Relaxed surfaces of RuFe17Cu12O40 (C2/m)

Miller indices refer to the conventional cell with roughly a = 30.4 Å, b = 5.8 Å, c = 8.8 Å, beta = 107.0°. A slab's termination, or an adsorbate's site, needn't be the most stable one. Unless it was free, the lattice is the bulk crystal's, which may come from another functional.

A (100) slab (12 Cu, 17 Fe, 40 O and 1 Ru atoms, net moment 16.3 μB), relaxed in r2SCAN with the first 36 atoms held:
70
Lattice="5.7738 0 0 0 8.7448 0 0 0 29.0884" pbc="T T F"
O 1.337 0.073 11.618
O 4.437 0.073 11.618
Cu 2.887 7.601 11.616
Cu 1.457 2.268 11.662
Cu 4.316 2.268 11.662
O 1.504 4.565 11.656
O 4.269 4.565 11.656
Fe 0 5.662 11.677
O 0 2.173 13.009
O 2.887 2.383 13.018
Fe 0 0.123 13.14
Fe 2.887 4.484 13.098
O 2.887 6.492 13.25
O 0 6.796 13.174
Cu 1.45 6.656 14.538
Cu 4.324 6.656 14.538
O 1.365 0.23 14.565
O 4.409 0.23 14.565
Fe 2.887 1.293 14.563
Fe 0 3.26 14.564
O 1.521 4.321 14.557
O 4.253 4.321 14.557
O 2.887 6.539 15.917
O 0 6.767 15.873
Fe 0 0.08 16.02
Fe 2.887 4.476 15.991
O 0 2.16 16.11
O 2.887 2.393 16.108
Cu 1.443 2.276 17.448
Cu 4.33 2.276 17.448
O 1.525 4.608 17.443
O 4.249 4.608 17.443
Fe 0 5.675 17.431
Fe 2.887 7.622 17.465
O 1.362 8.688 17.454
O 4.412 8.688 17.454
O 0 7.005 7.415
O 0 1.837 7.481
Fe 0 0.095 7.639
Cu 1.445 6.471 8.604
Cu 4.329 6.471 8.604
Fe 0 3.278 8.669
O 1.405 4.475 8.748
O 4.368 4.475 8.748
O 1.493 8.585 8.751
O 4.281 8.585 8.751
Cu 2.887 0.976 9.273
O 2.887 6.423 9.849
Fe 2.887 4.46 9.992
Ru 0 8.72 10.201
O 0 2.076 10.27
O 2.887 2.466 10.343
O 0 6.842 10.25
O 0 2.115 18.81
O 2.887 2.436 18.823
O 0 6.823 18.85
Fe 0 8.691 18.823
Fe 2.887 4.528 19.045
O 2.887 6.562 19.146
Fe 2.887 1.048 19.992
O 1.444 0.006 20.339
O 4.33 0.006 20.339
O 1.423 4.539 20.298
O 4.35 4.539 20.298
Fe 0 3.345 20.374
Cu 1.413 6.56 20.435
Cu 4.36 6.56 20.435
Fe 0 0.199 21.608
O 0 1.987 21.663
O 0 7.035 21.682

A (100) slab (12 Cu, 17 Fe, 40 O and 1 Ru atoms, net moment 18 μB), relaxed in r2SCAN with the first 28 atoms held:
70
Lattice="5.7738 0 0 0 8.7448 0 0 0 27.5997" pbc="T T F"
O 0 2.173 11.512
O 2.887 2.383 11.521
Fe 0 0.123 11.642
Fe 2.887 4.484 11.6
O 0 6.796 11.677
O 2.887 6.492 11.753
Cu 1.45 6.656 13.041
Cu 4.324 6.656 13.041
O 1.365 0.23 13.068
O 4.409 0.23 13.068
Fe 2.887 1.293 13.066
Fe 0 3.26 13.066
O 1.521 4.321 13.059
O 4.253 4.321 13.059
O 2.887 6.539 14.419
O 0 6.767 14.375
Fe 0 0.08 14.522
Fe 2.887 4.476 14.494
O 0 2.16 14.613
O 2.887 2.393 14.611
O 1.525 4.608 15.945
O 4.249 4.608 15.945
Fe 0 5.675 15.934
Cu 1.443 2.276 15.951
Cu 4.33 2.276 15.951
Fe 2.887 7.622 15.968
O 1.362 8.688 15.956
O 4.412 8.688 15.956
O 1.447 4.691 7.277
O 4.327 4.691 7.277
Cu 1.512 6.609 7.324
Cu 4.261 6.609 7.324
O 1.418 8.493 7.294
O 4.356 8.493 7.294
Cu 2.887 0.84 7.794
Fe 0 3.738 7.782
Fe 2.887 4.497 8.594
O 0 2.1 8.696
O 2.887 6.474 8.71
O 0 6.778 8.741
Ru 0 8.726 8.65
O 2.887 2.463 8.795
O 1.321 0.105 10.112
O 4.452 0.105 10.112
O 1.49 4.512 10.146
O 4.284 4.512 10.146
Cu 1.46 2.263 10.159
Cu 4.314 2.263 10.159
Fe 0 5.641 10.246
Cu 2.887 7.657 10.216
O 0 2.129 17.273
O 2.887 2.432 17.263
Fe 2.887 4.545 17.334
Fe 0 0.014 17.373
O 0 6.74 17.517
O 2.887 6.54 17.574
O 1.408 0.272 18.793
O 4.366 0.272 18.793
Fe 2.887 1.378 18.829
O 1.489 4.246 18.815
O 4.285 4.246 18.815
Fe 0 3.113 18.905
Cu 1.438 6.679 18.991
Cu 4.336 6.679 18.991
Fe 2.887 4.236 20.026
Fe 0 0.288 20.13
O 2.887 6.007 20.203
O 0 7.141 20.199
O 2.887 2.532 20.292
O 0 2.064 20.364
